Relaxed surfaces of Hf5NiSn3 (P63/mcm)

Miller indices refer to the conventional cell with roughly a = 8.6 Å, c = 5.9 Å. A slab's termination, or an adsorbate's site, needn't be the most stable one. Unless it was free, the lattice is the bulk crystal's, which may come from another functional.

A (11-22) slab (40 Hf, 8 Ni and 24 Sn atoms), relaxed in RPBE with the first 36 atoms held:
72
Lattice="10.4515 0 0 0 14.9934 0 0 0 23.6622" pbc="T T F"
Sn 3.334 7.497 9.925
Hf 8.42 5.597 10.02
Hf 8.42 9.396 10.02
Sn 2.694 2.945 10.359
Sn 2.694 12.048 10.359
Hf 2.286 0 10.635
Ni 4.923 0 10.618
Hf 7.56 0 10.602
Hf 10.149 2.499 10.618
Hf 4.923 4.998 10.618
Ni 10.149 7.497 10.618
Hf 4.923 9.996 10.618
Hf 10.149 12.494 10.618
Sn 7.152 2.945 10.878
Sn 7.152 12.048 10.878
Hf 1.426 5.597 11.217
Hf 1.426 9.396 11.217
Sn 6.511 7.497 11.311
Sn 10.201 0 12.351
Hf 4.835 1.899 12.446
Hf 4.835 13.094 12.446
Sn 9.561 4.551 12.784
Sn 9.561 10.442 12.784
Ni 6.564 0 13.044
Hf 1.338 2.499 13.044
Hf 6.564 4.998 13.044
Ni 1.338 7.497 13.044
Hf 3.975 7.497 13.028
Hf 6.564 9.996 13.044
Hf 1.338 12.494 13.044
Hf 9.153 7.497 13.06
Sn 3.567 4.551 13.304
Sn 3.567 10.442 13.304
Hf 8.292 1.899 13.642
Hf 8.292 13.094 13.642
Sn 2.927 0 13.737
Sn 6.619 0 7.488
Sn 6.213 4.669 7.707
Sn 6.213 10.324 7.707
Hf 1.813 1.729 7.876
Hf 1.813 13.265 7.876
Ni 3.678 0 8.2
Hf 8.284 2.49 8.222
Sn 0.252 4.458 8.184
Hf 3.241 4.957 8.219
Hf 3.241 10.036 8.219
Sn 0.252 10.535 8.184
Hf 8.284 12.503 8.222
Ni 8.532 7.497 8.291
Hf 5.881 7.497 8.431
Hf 0.74 7.497 8.48
Sn 10.021 0 8.714
Hf 5.037 2.122 8.868
Hf 5.037 12.871 8.868
Hf 1.224 5.374 14.794
Hf 1.224 9.619 14.794
Sn 6.692 7.497 14.949
Hf 0.38 0 15.231
Hf 5.521 0 15.183
Ni 8.18 0 15.372
Hf 3.019 2.54 15.444
Hf 8.428 5.007 15.44
Hf 8.428 9.987 15.44
Hf 3.019 12.454 15.444
Sn 6.008 3.039 15.479
Ni 2.583 7.497 15.462
Sn 6.008 11.955 15.479
Hf 4.448 5.768 15.786
Hf 4.448 9.225 15.786
Sn 0.048 2.827 15.955
Sn 0.048 12.166 15.955
Sn 10.094 7.497 16.175

A (11-22) slab with S added as an adsorbate (40 Hf, 8 Ni, 1 S and 24 Sn atoms), relaxed in RPBE with the first 36 atoms held:
73
Lattice="10.4515 0 0 0 14.9934 0 0 0 23.6622" pbc="T T F"
Sn 6.619 0 6.238
Sn 6.213 4.669 6.457
Sn 6.213 10.324 6.457
Hf 1.813 1.729 6.626
Hf 1.813 13.265 6.626
Sn 0.252 4.458 6.934
Sn 0.252 10.535 6.934
Ni 3.678 0 6.95
Hf 8.284 2.49 6.972
Hf 3.241 4.957 6.969
Ni 8.532 7.497 7.041
Hf 3.241 10.036 6.969
Hf 8.284 12.503 6.972
Hf 0.74 7.497 7.23
Hf 5.881 7.497 7.181
Sn 10.021 0 7.464
Hf 5.037 2.122 7.618
Hf 5.037 12.871 7.618
Sn 3.334 7.497 8.675
Hf 8.42 5.597 8.77
Hf 8.42 9.396 8.77
Sn 2.694 2.945 9.109
Sn 2.694 12.048 9.109
Hf 2.286 0 9.385
Ni 4.923 0 9.368
Hf 7.56 0 9.352
Hf 10.149 2.499 9.368
Hf 4.923 4.998 9.368
Ni 10.149 7.497 9.368
Hf 4.923 9.996 9.368
Hf 10.149 12.494 9.368
Sn 7.152 2.945 9.628
Sn 7.152 12.048 9.628
Hf 1.426 5.597 9.967
Hf 1.426 9.396 9.967
Sn 6.511 7.497 10.061
Sn 10.047 0.047 11.143
Hf 4.982 1.867 11.286
Hf 4.997 13.191 11.28
Sn 9.545 4.477 11.479
Sn 9.615 10.342 11.493
Hf 1.32 2.473 11.83
Hf 9.036 7.374 11.76
Hf 1.302 12.586 11.842
Ni 7.061 0.07 11.878
Hf 6.583 5.084 11.893
Hf 3.844 7.524 11.857
Hf 6.581 9.984 11.885
Sn 3.617 4.484 11.959
Sn 3.605 10.59 11.955
Ni 1.091 7.795 12.115
Sn 2.961 0.033 12.265
Hf 8.315 12.884 12.428
Hf 8.377 1.99 12.891
Hf 1.304 5.441 13.435
Hf 1.337 9.934 13.705
Sn 6.683 7.564 13.803
Hf 5.575 0.124 13.925
Hf 0.614 0.153 14.097
Hf 3.091 2.481 14.231
Hf 8.503 5.077 14.192
Ni 2.57 7.632 14.248
Hf 8.459 10.1 14.202
Sn 6.039 12.055 14.243
Sn 6.026 3.169 14.346
Hf 3.051 12.677 14.25
Ni 8.293 14.542 14.283
Hf 4.393 5.814 14.495
Hf 4.419 9.37 14.517
Sn 0.161 2.989 14.769
Sn 10.237 7.614 14.783
Sn 10.39 12.39 14.798
S 3.175 0.09 15.317
